Relaxed surfaces of Lu2W3O12 (Pbcn)

Miller indices refer to the conventional cell with roughly a = 13.8 Å, b = 10.0 Å, c = 10.1 Å. A slab's termination, or an adsorbate's site, needn't be the most stable one. Unless it was free, the lattice is the bulk crystal's, which may come from another functional.

A (100) slab with H added as an adsorbate (1 H, 8 Lu, 48 O and 12 W atoms, net moment 1 μB), relaxed in r2SCAN with the first 20 atoms held:
69
Lattice="9.9134 0 0 0 10.0153 0 0 0 28.715" pbc="T T F"
O 8.133 4.68 6.345
O 1.787 9.685 6.344
O 8.524 2.041 7.394
O 1.38 7.05 7.401
O 0.773 4.079 7.536
O 9.14 9.096 7.53
W 8.902 3.793 7.587
W 1.009 8.805 7.587
Lu 7.564 0.325 8.204
Lu 2.345 5.334 8.204
O 5.754 1.582 8.39
O 4.153 6.595 8.38
O 3.728 3.665 8.505
O 6.183 8.67 8.501
O 8.264 4.35 9.173
O 1.642 9.365 9.174
W 4.702 2.526 9.46
W 5.204 7.534 9.454
O 8.11 0.576 10.226
O 1.801 5.58 10.226
O 6.278 6.438 10.34
O 3.637 1.431 10.362
O 5.719 3.42 10.611
O 4.191 8.426 10.613
Lu 7.427 4.736 11.116
Lu 2.482 9.741 11.119
O 0.719 0.987 11.594
O 9.208 5.967 11.624
W 8.879 1.206 11.714
W 1.046 6.2 11.728
O 8.481 2.924 11.89
O 1.423 7.924 11.886
O 3.264 0.258 13.122
O 8.269 0.285 13.092
O 1.679 5.303 13.116
O 6.571 5.317 13.066
O 3.487 2.881 14.346
O 6.39 7.916 14.366
W 3.908 1.165 14.495
W 5.982 6.193 14.483
O 5.665 0.959 14.559
O 4.227 5.979 14.63
Lu 2.46 4.725 15.109
Lu 7.459 9.757 15.075
O 0.737 3.446 15.608
O 9.167 8.421 15.577
O 8.587 1.463 15.851
O 6.77 5.495 15.926
O 3.202 0.505 16.008
O 1.293 6.397 15.961
W 9.65 2.547 16.768
W 0.202 7.53 16.786
O 3.344 4.243 17.023
O 6.672 9.442 17.028
O 8.678 3.691 17.718
O 0.824 1.579 17.8
O 1.167 8.672 17.751
O 9.007 6.642 17.852
Lu 2.602 0.292 18.012
Lu 7.2 5.378 17.987
W 5.865 8.873 18.532
W 3.959 3.722 18.628
O 6.002 7.02 18.553
O 5.74 3.991 18.688
O 3.858 8.639 18.806
O 3.563 1.971 18.881
H 3.592 7.74 19.059
O 3.195 4.681 19.826
O 6.509 9.634 19.916

A (100) slab with H added as an adsorbate (1 H, 8 Lu, 48 O and 12 W atoms, net moment 1 μB), relaxed in r2SCAN with the first 20 atoms held:
69
Lattice="9.9134 0 0 0 10.0153 0 0 0 28.715" pbc="T T F"
O 8.133 4.68 6.345
O 1.787 9.685 6.344
O 8.524 2.041 7.394
O 1.38 7.05 7.401
O 0.773 4.079 7.536
O 9.14 9.096 7.53
W 8.902 3.793 7.587
W 1.009 8.805 7.587
Lu 7.564 0.325 8.204
Lu 2.345 5.334 8.204
O 5.754 1.582 8.39
O 4.153 6.595 8.38
O 3.728 3.665 8.505
O 6.183 8.67 8.501
O 8.264 4.35 9.173
O 1.642 9.365 9.174
W 4.702 2.526 9.46
W 5.204 7.534 9.454
O 8.11 0.576 10.226
O 1.801 5.58 10.226
O 6.278 6.437 10.34
O 3.636 1.429 10.359
O 5.719 3.42 10.611
O 4.191 8.426 10.613
Lu 7.429 4.733 11.116
Lu 2.479 9.74 11.117
O 0.715 0.989 11.59
O 9.213 5.951 11.641
W 8.876 1.199 11.717
W 1.052 6.196 11.733
O 8.469 2.915 11.901
O 1.422 7.924 11.887
O 3.237 0.297 13.115
O 8.272 0.261 13.087
O 1.702 5.308 13.116
O 6.568 5.318 13.069
O 3.513 2.948 14.287
O 6.372 7.959 14.28
O 5.652 0.99 14.522
W 3.9 1.227 14.464
W 5.992 6.236 14.462
O 4.247 6.001 14.658
Lu 2.477 4.739 15.129
Lu 7.418 9.775 15.055
O 0.742 3.437 15.582
O 9.141 8.498 15.657
O 8.466 1.553 15.755
O 6.829 5.628 15.922
O 1.286 6.448 15.865
O 3.177 0.623 15.987
W 9.587 2.555 16.696
W 0.243 7.558 16.776
O 6.55 9.444 16.997
O 3.286 4.289 17.07
O 0.658 1.495 17.714
O 8.673 3.705 17.703
O 1.256 8.643 17.753
O 9.113 6.624 17.862
Lu 2.55 0.372 17.979
Lu 7.283 5.379 17.957
O 5.684 4.175 18.564
W 5.94 8.874 18.587
W 3.917 3.803 18.692
O 4.159 9.174 18.68
O 6.313 7.117 18.751
O 3.263 2.126 18.893
O 6.738 9.739 19.83
O 3.602 4.439 20.448
H 3.073 5.215 20.644

A (211) slab (24 Lu, 144 O and 36 W atoms), relaxed in r2SCAN with the first 112 atoms held:
204
Lattice="14.0919 0 0 -0.1441 19.7466 0 0 0 32.036" pbc="T T F"
O 1.883 1.901 11.931
O 0.61 4.491 11.972
O 5.734 6.399 12.008
W 5.544 8.162 12.09
W 12.563 10.895 12.189
O 5.921 16.089 12.188
O 9.599 7.549 12.285
O 8.163 17.932 12.267
W 12.278 0.763 12.443
O 12.407 2.531 12.357
W 2.057 3.584 12.456
O 7.944 1.191 12.628
O 2.805 11.072 12.621
O 4.676 13.278 12.556
O 11.802 5.693 12.7
O 11.989 15.384 12.88
O 1.842 18.764 12.963
O 6.112 3.378 13.065
O 1.802 8.241 13.145
W 7.124 16.868 13.236
O 8.866 10.362 13.318
W 10.599 6.727 13.499
W 3.637 12.291 13.601
O 5.37 8.655 13.782
W 7.112 2.149 13.865
O 12.434 10.776 13.955
O 8.124 15.64 14.036
O 12.394 0.254 14.137
O 2.247 3.634 14.22
O 2.434 13.324 14.4
O 9.56 5.739 14.544
O 11.431 7.945 14.48
O 6.292 17.826 14.472
W 12.179 15.433 14.645
O 1.829 16.487 14.743
W 1.958 18.254 14.657
O 6.073 1.086 14.833
O 4.638 11.468 14.815
O 8.315 2.928 14.913
W 1.673 8.123 14.911
W 8.692 10.855 15.01
O 8.502 12.619 15.092
O 13.626 14.527 15.128
O 12.353 17.116 15.169
O 3.51 18.779 15.336
O 1.789 6.419 15.389
O 0.121 8.792 15.448
O 10.753 14.719 15.421
O 0.639 18.976 15.598
O 2.992 9.05 15.65
O 7.266 10.066 15.71
Lu 5.136 9.557 15.791
Lu 12.192 9.565 15.784
O 10.14 10.355 15.908
Lu 1.587 14.635 15.921
Lu 8.623 14.628 15.928
O 11.215 3.635 16.128
Lu 5.531 19.101 16.115
Lu 12.587 19.108 16.108
Lu 2.126 4.432 16.245
O -0.004 3.924 16.326
Lu 9.162 4.425 16.252
O 4.27 4.94 16.386
O 6.479 14.76 16.438
O 7.141 5.198 16.588
O 5.473 7.571 16.647
O 10.457 19.017 16.615
O 3.608 14.957 16.7
O 12.852 1.371 16.944
O 8.857 16.62 16.867
O 7.583 19.21 16.908
W 12.662 3.134 17.026
W 5.59 5.867 17.125
O 13.039 11.061 17.123
O 2.625 2.522 17.221
O 1.189 12.904 17.203
O 5.289 17.25 17.293
W 5.16 15.482 17.379
W 9.031 18.303 17.391
O 11.794 8.251 17.492
O 4.828 0.666 17.636
O 9.923 6.045 17.556
O 0.826 15.91 17.564
O 5.015 10.356 17.816
O 8.96 13.736 17.899
O 13.085 18.097 18
O 8.92 3.213 18.081
W 0.15 11.84 18.171
O 1.892 5.334 18.254
W 3.625 1.699 18.435
W 10.755 7.263 18.537
O 12.488 3.628 18.718
W -0.006 16.868 18.8
O 5.46 5.749 18.891
O 1.151 10.612 18.971
O 5.276 14.973 19.073
O 9.221 18.352 19.156
O 9.552 8.296 19.336
O 4.457 2.917 19.415
O 13.41 12.799 19.408
O 2.586 0.711 19.48
W 5.205 10.405 19.58
W 9.076 13.226 19.593
O 8.947 11.459 19.679
W 8.791 3.095 19.846
O 11.756 6.44 19.751
O 13.047 15.804 19.769
O 1.197 17.647 19.848
W 1.718 5.828 19.946
O 1.528 7.591 20.028
O 6.653 9.499 20.064
O 5.379 12.088 20.105
O 9.812 16.441 7.338
O 5.238 0.703 7.936
O 13.405 7.447 7.851
O 8.938 4.034 8.052
O 1.528 15.737 8.131
O 8.763 12.951 8.164
W 9.676 16.567 9.035
O 14.05 5.043 9.368
W 13.914 6.842 9.371
O 9.148 18.236 9.481
W 5.165 0.851 9.632
O 8.504 15.339 9.633
W 9.094 3.593 9.692
O 8.932 1.814 9.824
W 8.588 13.145 9.842
W 1.577 15.814 9.83
O 11.288 16.185 9.781
O 1.243 7.839 10.031
O 5.311 2.603 10.069
O 3.564 0.207 10.202
O 10.737 4.092 10.273
O 6.803 13.515 10.303
O 1.471 17.552 10.305
O 8.59 11.398 10.429
O 3.178 15.078 10.361
O 6.384 19.688 10.365
O 12.566 6.876 10.531
O 0.127 14.934 10.453
O 7.736 4.38 10.619
O 10.204 13.606 10.584
Lu 12.081 14.587 10.9
Lu 8.525 19.698 10.87
Lu 5.177 14.56 10.964
Lu 12.647 4.603 11.078
Lu 1.52 19.568 11.062
Lu 5.69 4.315 11.249
O 4.096 8.701 11.197
O 6.988 8.903 11.376
Lu 1.971 9.267 11.352
Lu 9.065 9.607 11.377
O 11.194 10.063 11.421
O 13.62 0.083 11.462
O 0.014 10.178 11.639
O 3.502 4.314 11.709
O 12.603 12.595 11.736
O 10.722 0.242 11.776
O 8.751 1.394 20.3
O 3.76 9.676 20.327
O 10.632 13.748 20.26
O 7.249 3.812 20.397
O 10.161 3.927 20.615
O 7.734 13.907 20.574
Lu 12.289 4.383 20.659
Lu 5.291 4.723 20.684
O 0.274 5.087 20.66
O 3.166 5.289 20.839
Lu 1.572 9.674 20.787
Lu 8.707 9.387 20.958
Lu 5.598 14.168 20.974
Lu 9.129 19.149 21.136
Lu 1.941 19.176 21.072
Lu 12.685 14.038 21.166
O 13.618 9.609 21.417
O 11.15 0.384 21.452
O 8.788 7.114 21.505
O 12.764 2.592 21.607
O 6.991 18.802 21.583
O 0.459 0.475 21.733
O 0.734 14.048 21.671
O 5.647 16.185 21.731
O 3.94 18.658 21.675
O 10.617 9.898 21.763
O 3.698 13.783 21.834
O 6.019 6.151 22.005
O 1.951 11.387 21.967
W 12.766 0.844 22.194
O 12.422 12.176 22.212
W 5.541 17.922 22.206
W 12.26 10.397 22.344
O 9.922 17.552 22.255
W 2.097 13.138 22.404
O 12.706 18.397 22.403
O 12.062 15.501 22.555
W 7.44 7.148 22.665
O 7.305 8.946 22.668
W 11.534 17.169 23.001
O 12.591 1.039 23.872
O 5.59 17.999 23.905
O 12.416 9.956 23.984
O 2.024 13.287 24.1
O 7.949 6.543 24.185
O 11.398 17.296 24.698

A (010) slab (16 Lu, 96 O and 24 W atoms), relaxed in r2SCAN:
136
Lattice="10.0153 0 0 0 13.8334 0 0 0 36.6188" pbc="T T F"
O 6.597 1.062 7.59
O 8.426 12.771 7.59
O 9.071 4.953 7.825
O 5.952 8.88 7.825
W 7.511 0 8.585
W 9.012 5.023 9.523
W 6.011 8.81 9.523
O 8.676 0.993 9.633
O 6.347 12.841 9.633
O 7.307 4.812 10.085
O 9.62 6.643 10.064
O 5.403 7.191 10.064
O 7.716 9.021 10.085
O 0.034 3.718 10.214
O 4.974 10.115 10.214
Lu 0.067 1.705 10.916
Lu 4.94 12.129 10.916
Lu 5.48 5.315 11.033
Lu 9.543 8.519 11.033
O 4.729 3.296 11.347
O 0.279 10.538 11.347
O 4.456 0.405 11.483
O 0.552 13.428 11.483
O 2.138 2.048 11.753
O 2.87 11.786 11.753
O 3.594 5.953 12.043
O 1.414 7.88 12.043
W 3.867 1.939 12.125
W 1.14 11.894 12.125
O 8.989 2.052 12.703
O 6.034 11.782 12.703
O 6.519 5.849 12.817
O 8.504 7.985 12.817
W 2.504 6.917 13.05
W 7.511 6.917 13.835
O 4.153 1.961 13.89
O 0.855 11.872 13.89
O 1.555 5.822 14.088
O 3.453 8.011 14.088
W 8.846 2.006 14.472
W 6.177 11.828 14.472
O 8.559 5.924 14.848
O 6.464 7.91 14.848
O 7.152 2.292 14.895
O 7.871 11.541 14.895
O 9.355 0.419 15.067
O 5.668 13.415 15.067
O 9.895 3.247 15.179
O 5.128 10.586 15.179
Lu 5.25 1.626 15.778
Lu 9.773 12.207 15.778
Lu 0.378 5.255 15.851
Lu 4.63 8.578 15.851
O 4.88 3.67 16.418
O 0.128 10.164 16.418
O 4.354 6.509 16.558
O 0.654 7.325 16.558
O 2.185 4.635 16.908
O 2.823 9.199 16.908
O 3.562 0.983 17.018
O 1.446 12.85 17.018
W 3.91 4.923 17.211
W 1.098 8.91 17.211
O 6.53 1.058 17.532
O 8.493 12.775 17.532
O 9.219 4.897 17.664
O 5.804 8.937 17.664
W 2.504 0 18.057
W 7.511 0 18.562
O 4.211 4.897 18.955
O 0.797 8.937 18.955
O 1.522 1.058 19.087
O 3.486 12.775 19.087
W 8.917 4.923 19.407
W 6.106 8.91 19.407
O 8.57 0.983 19.601
O 6.453 12.85 19.601
O 7.192 4.635 19.711
O 7.831 9.199 19.711
O 9.361 6.509 20.061
O 5.662 7.325 20.061
O 9.888 3.67 20.201
O 5.135 10.164 20.201
Lu 0.243 1.626 20.841
Lu 5.385 5.255 20.768
Lu 9.638 8.578 20.768
Lu 4.765 12.207 20.841
O 4.887 3.247 21.44
O 0.12 10.586 21.44
O 4.348 0.419 21.552
O 0.66 13.415 21.552
O 2.145 2.292 21.724
O 2.863 11.541 21.724
O 3.551 5.924 21.771
O 1.456 7.91 21.771
W 3.839 2.006 22.147
W 1.169 11.828 22.147
O 6.563 5.822 22.531
O 8.46 8.011 22.531
O 9.16 1.961 22.729
O 5.863 11.872 22.729
W 2.504 6.917 22.784
W 7.511 6.917 23.568
O 1.511 5.849 23.801
O 3.497 7.985 23.801
O 3.982 2.052 23.916
O 1.026 11.782 23.916
W 8.875 1.939 24.494
W 6.148 11.894 24.494
O 8.601 5.953 24.576
O 6.422 7.88 24.576
O 7.146 2.048 24.866
O 7.877 11.786 24.866
O 9.463 0.405 25.135
O 5.56 13.428 25.135
O 9.737 3.296 25.272
O 5.286 10.538 25.272
Lu 0.472 5.315 25.586
Lu 4.535 8.519 25.586
Lu 5.075 1.705 25.703
Lu 9.948 12.129 25.703
O 5.041 3.718 26.405
O 9.982 10.115 26.405
O 2.299 4.812 26.534
O 2.709 9.021 26.534
O 4.613 6.643 26.555
O 0.395 7.191 26.555
O 3.669 0.993 26.986
O 1.339 12.841 26.986
W 4.005 5.023 27.096
W 1.003 8.81 27.096
W 2.504 0 28.034
O 4.063 4.953 28.794
O 0.944 8.88 28.794
O 1.589 1.062 29.029
O 3.418 12.771 29.029

A (012) slab (24 Lu, 144 O and 36 W atoms), relaxed in r2SCAN with the first 121 atoms held:
204
Lattice="13.8334 0 0 0 22.2129 0 0 0 31.5636" pbc="T T F"
O 12.656 8.035 11.914
O 11.902 13.487 11.922
O 4.985 17.483 11.947
O 5.74 0.722 11.955
O 3.638 5.081 12.086
O 2.275 11.083 12.09
O 13.401 3.438 12.243
Lu 1.634 4.237 12.231
Lu 5.283 15.331 12.225
W 11.848 2.592 12.334
O 10.196 16.023 12.411
O 0.852 19.434 12.44
W 4.931 19.17 12.494
O 7.769 2.704 12.579
O 4.985 7.607 12.569
O 5.74 13.214 12.655
O 11.558 10.74 12.769
W 6.917 11.917 12.937
O 7.349 15.795 12.875
W 6.917 1.265 13.167
O 6.485 19.6 13.23
O 2.275 2.442 13.335
O 8.094 22.18 13.45
O 8.848 5.575 13.536
O 6.064 10.477 13.525
W 8.902 16.224 13.61
O 12.981 15.96 13.665
O 3.638 19.371 13.694
W 1.985 10.59 13.77
Lu 12.2 8.945 13.873
O 0.432 9.743 13.861
Lu 8.55 20.064 13.88
O 11.558 2.099 14.015
O 10.196 8.1 14.019
O 8.094 12.459 14.149
O 1.177 5.147 14.19
O 8.848 17.911 14.157
O 1.931 21.908 14.182
O 3.279 9.505 14.321
O 4.642 15.507 14.325
O 7.349 7.863 14.478
Lu 5.283 8.661 14.466
Lu 1.634 19.755 14.459
W 8.902 7.016 14.569
O 10.554 20.448 14.646
W 1.985 1.382 14.729
O 6.064 1.646 14.675
O 12.981 7.129 14.814
O 1.931 12.031 14.804
O 1.177 17.638 14.89
O 9.192 15.164 15.004
O 13.401 20.219 15.11
W 0 16.341 15.172
W 0 5.689 15.402
O 0.432 1.811 15.464
O 4.642 6.866 15.57
O 12.656 4.392 15.684
O 11.902 9.999 15.771
O 0.852 14.901 15.76
W 11.848 20.648 15.845
O 3.279 1.582 15.929
O 7.769 20.384 15.9
W 4.931 15.014 16.005
Lu 12.2 2.275 16.115
Lu 8.55 13.369 16.108
O 6.485 14.167 16.096
O 9.192 6.523 16.249
O 10.554 12.525 16.254
O 11.902 0.122 16.392
O 4.985 4.119 16.417
O 5.74 9.571 16.425
O 12.656 16.883 16.384
O 3.638 13.93 16.555
O 2.275 19.932 16.56
Lu 5.283 1.966 16.694
O 13.401 12.287 16.713
Lu 1.634 13.085 16.701
W 11.848 11.44 16.804
O 10.196 2.659 16.88
O 0.852 6.07 16.909
W 4.931 5.806 16.964
O 7.769 11.553 17.049
O 4.985 16.455 17.038
O 5.74 22.063 17.124
O 11.558 19.588 17.239
O 7.349 2.43 17.345
W 6.917 20.765 17.407
W 6.917 10.113 17.637
O 6.485 6.236 17.699
O 2.275 11.29 17.805
O 8.094 8.816 17.919
O 8.848 14.423 18.005
O 6.064 19.326 17.995
O 12.981 2.596 18.134
W 8.902 2.86 18.08
O 3.638 6.007 18.163
W 1.985 19.438 18.24
Lu 8.55 6.699 18.349
Lu 12.2 17.793 18.343
O 0.432 18.592 18.331
O 11.558 10.947 18.484
O 10.196 16.949 18.488
O 8.848 4.547 18.627
O 8.094 21.308 18.619
O 1.931 8.543 18.652
O 1.177 13.995 18.66
O 4.642 2.143 18.794
O 3.279 18.354 18.79
Lu 1.634 6.391 18.929
O 7.349 16.711 18.948
Lu 5.283 17.51 18.936
W 8.902 15.864 19.039
O 10.554 7.083 19.115
O 6.064 10.494 19.144
W 1.985 10.23 19.199
O 12.981 15.977 19.284
O 1.931 20.88 19.273
O 1.177 4.274 19.359
O 9.192 1.8 19.474
W 0 2.977 19.642
O 13.401 6.855 19.579
O 2.159 2.499 7.654
O 2.089 15.468 8.659
O 8.742 19.32 8.997
O 0.359 0.801 9.078
W 1.948 1.709 9.149
O 12.827 6.94 9.311
O 3.438 0.664 9.436
O 10.255 21.719 9.381
O 2.061 12.805 9.597
O 7.226 21.653 9.659
Lu 12.342 22.142 9.667
O 1.403 18.521 9.829
O 4.543 6.698 9.941
W 8.806 20.75 9.926
O 1.079 8.777 10.125
W 2.029 14.552 10.096
Lu 1.43 10.865 10.206
O 10.497 11.626 10.232
O 13.012 20.324 10.206
Lu 5.194 21.989 10.174
O 1.855 2.945 10.412
O 13.325 11.352 10.502
W 13.777 7.439 10.649
O 0.482 14.936 10.948
W 0.126 18.922 10.894
O 3.506 14.942 11.084
O 12.846 17.528 11.059
O 4.633 20.224 11.062
O 11.976 1.108 11.339
O 0.843 6.011 11.261
O 6.603 5.323 11.419
W 11.774 11.787 11.352
W 4.946 6.171 11.516
O 7.726 11.561 11.461
O 8.961 20.266 11.635
O 10.5 3.609 11.708
Lu 12.337 15.544 11.764
Lu 8.47 4.513 11.867
W 0.031 14.544 19.924
O 0.447 10.667 19.979
O 4.614 15.715 19.957
O 7.316 7.107 20.098
O 11.938 19.065 20.083
O 0.865 1.499 20.262
W 11.843 7.328 20.345
O 3.32 10.443 20.341
O 12.735 13.199 20.353
W 4.942 1.581 20.489
O 4.332 7.029 20.482
Lu 12.144 11.125 20.519
Lu 8.566 22.158 20.516
O 6.575 0.81 20.624
O 9.2 15.404 20.738
O 12.683 3.482 20.797
O 5.889 18.414 20.828
O 11.929 9.054 20.882
O 10.636 21.58 20.883
Lu 1.611 22.009 21.004
O 3.635 0.442 21.072
Lu 5.398 10.942 21.096
W 5.889 7.341 21.239
O 4.592 12.987 21.233
O 0.92 14.999 21.313
W 11.907 20.366 21.319
O 4.915 2.955 21.489
O 10.332 11.655 21.546
W 4.75 14.757 21.481
O 13.575 21.094 21.498
O 7.914 20.414 21.565
O 11.547 6.352 21.712
O 7.348 11.767 21.702
O 5.804 9.079 21.86
O 6.405 15.074 22.174
W 6.943 19.011 22.154
O 6.061 6.282 22.576
W 8.897 11.978 22.598
O 3.615 15.293 22.632
Lu 8.309 15.56 22.631
O 8.016 17.661 22.742
O 11.466 19.654 22.807
O 8.985 13.677 23.264
O 5.942 19.535 23.434
O 8.926 10.901 23.917

A (012) slab (24 Lu, 144 O and 36 W atoms), relaxed in r2SCAN with the first 132 atoms held:
204
Lattice="13.8334 0 0 0 22.2129 0 0 0 32.2236" pbc="T T F"
W 6.917 10.113 11.922
O 6.485 6.236 11.984
O 2.275 11.29 12.09
O 8.094 8.816 12.204
O 8.848 14.423 12.29
O 6.064 19.326 12.28
O 12.981 2.596 12.419
W 8.902 2.86 12.365
O 3.638 6.007 12.448
W 1.985 19.438 12.525
Lu 8.55 6.699 12.634
Lu 12.2 17.793 12.628
O 0.432 18.592 12.616
O 11.558 10.947 12.769
O 10.196 16.949 12.773
O 8.848 4.547 12.912
O 1.931 8.543 12.937
O 1.177 13.995 12.945
O 8.094 21.308 12.904
O 4.642 2.143 13.079
O 3.279 18.354 13.075
Lu 1.634 6.391 13.214
O 7.349 16.711 13.233
Lu 5.283 17.51 13.22
W 8.902 15.864 13.324
O 10.554 7.083 13.4
O 6.064 10.494 13.429
W 1.985 10.23 13.484
O 1.177 4.274 13.644
O 12.981 15.977 13.568
O 1.931 20.88 13.558
O 9.192 1.8 13.759
W 0 2.977 13.927
O 13.401 6.855 13.864
O 0.432 10.66 14.219
W 0 14.537 14.156
O 4.642 15.715 14.325
O 12.656 13.24 14.439
O 0.852 1.537 14.515
O 11.902 18.847 14.525
W 11.848 7.284 14.6
O 7.769 7.02 14.654
O 3.279 10.431 14.683
W 4.931 1.65 14.76
Lu 8.55 0.005 14.863
O 6.485 0.803 14.85
Lu 12.2 11.124 14.869
O 9.192 15.371 15.004
O 10.554 21.373 15.008
O 12.656 3.519 15.139
O 11.902 8.971 15.147
O 4.985 12.968 15.172
O 5.74 18.42 15.179
O 3.638 0.565 15.31
O 2.275 6.567 15.314
Lu 5.283 10.815 15.449
O 13.401 21.135 15.468
Lu 1.634 21.934 15.455
O 10.196 11.508 15.635
W 11.848 20.289 15.559
W 4.931 14.655 15.719
O 0.852 14.919 15.664
O 4.985 3.091 15.793
O 7.769 20.401 15.803
O 5.74 8.698 15.879
O 11.558 6.224 15.994
O 7.349 11.279 16.099
W 6.917 7.401 16.162
W 6.917 18.962 16.391
O 6.485 15.084 16.454
O 2.275 20.139 16.56
O 6.064 5.961 16.75
O 8.094 17.665 16.674
O 8.848 1.059 16.76
W 8.902 11.708 16.835
O 12.981 11.444 16.889
O 3.638 14.855 16.918
W 1.985 6.074 16.994
Lu 12.2 4.429 17.098
O 0.432 5.227 17.085
Lu 8.55 15.548 17.104
O 10.196 3.585 17.243
O 11.558 19.796 17.239
O 1.177 0.631 17.414
O 8.094 7.943 17.374
O 8.848 13.395 17.381
O 1.931 17.392 17.407
O 3.279 4.99 17.545
O 4.642 10.992 17.549
O 7.349 3.347 17.703
Lu 5.283 4.145 17.69
Lu 1.634 15.239 17.684
W 8.902 2.5 17.794
O 10.554 15.932 17.87
O 6.064 19.343 17.899
O 12.981 2.613 18.038
O 1.931 7.515 18.028
W 1.985 19.079 17.953
O 1.177 13.123 18.114
O 9.192 10.648 18.229
O 13.401 15.703 18.334
W 0 11.825 18.397
W 0 1.173 18.626
O 0.432 19.508 18.689
O 4.642 2.35 18.794
O 12.656 22.089 18.909
O 11.902 5.483 18.995
O 0.852 10.386 18.985
O 7.769 15.869 19.124
W 11.848 16.132 19.07
W 4.931 10.498 19.229
O 3.279 19.279 19.153
Lu 8.55 8.853 19.333
O 6.485 9.652 19.32
Lu 12.2 19.972 19.339
O 9.192 2.007 19.474
O 10.554 8.009 19.478
O 5.74 5.055 19.649
O 12.656 12.368 19.609
O 11.902 17.82 19.616
O 4.985 21.816 19.642
O 3.638 9.414 19.78
O 2.275 15.416 19.784
O 13.401 7.771 19.938
Lu 1.634 8.57 19.925
Lu 5.283 19.664 19.919
W 11.848 6.924 20.028
O 0.852 1.554 20.134
O 10.196 20.356 20.105
W 4.931 1.29 20.188
O 4.985 11.94 20.263
O 5.74 17.547 20.349
O 2.147 2.264 7.605
O 12.881 15.809 8.095
O 1.854 21.77 8.387
O 4.572 15.632 8.708
O 1.125 17.684 8.8
O 10.513 20.137 8.79
W 1.871 1.272 8.963
Lu 1.384 19.754 8.964
W 0.051 16.312 9.386
O 13.28 20.198 9.426
O 0.235 1.731 9.663
O 4.618 6.674 9.834
O 0.994 14.898 9.971
O 3.236 1.513 10.11
O 11.868 10.068 10.107
O 6.662 14.202 10.054
W 11.603 20.469 10.053
W 4.995 14.944 10.217
O 7.876 20.282 10.277
O 10.547 12.589 10.465
O 11.503 0.008 10.57
Lu 12.176 1.913 10.639
Lu 8.53 13.301 10.588
O 5.024 4.011 10.7
O 3.708 13.745 10.654
O 12.835 16.929 10.696
O 5.766 9.574 10.774
O 2.279 19.929 10.817
O 13.488 12.266 10.925
Lu 5.177 1.919 11.087
W 11.865 11.481 11.077
Lu 1.654 13.16 11.09
O 10.244 2.737 11.155
W 4.939 5.739 11.227
O 5.833 22.105 11.162
O 7.773 11.574 11.261
O 5.022 16.27 11.417
O 11.334 19.419 11.452
O 7.368 2.436 11.596
W 6.955 20.746 11.647
O 7.79 7.035 20.256
O 11.61 15.023 20.425
W 6.817 16.132 20.625
O 7.238 20.267 20.715
W 6.901 5.624 20.903
O 6.511 1.71 20.989
O 8.752 10.267 21.02
O 5.829 14.694 21.055
W 8.892 20.67 21.333
O 3.695 1.462 21.351
Lu 8.415 2.195 21.413
O 8.042 4.27 21.385
W 1.949 15.312 21.548
O 11.54 6.417 21.64
Lu 12.415 13.228 21.554
O 0.301 14.582 21.79
O 8.977 0.191 21.874
O 1.607 9.319 21.876
O 7.899 16.489 21.903
O 10.349 12.582 21.976
Lu 5.017 13.014 22.068
W 8.818 11.577 22.247
O 0.172 11.862 22.203
O 1.929 16.915 22.167
O 5.996 6.114 22.266
O 7.184 12.408 22.32
O 3.306 14.4 22.307
O 3.228 11.687 22.502
O 9.217 19.714 22.702
W 1.62 10.908 22.762
O 9.023 10.816 23.757
O 1.45 10.601 24.431
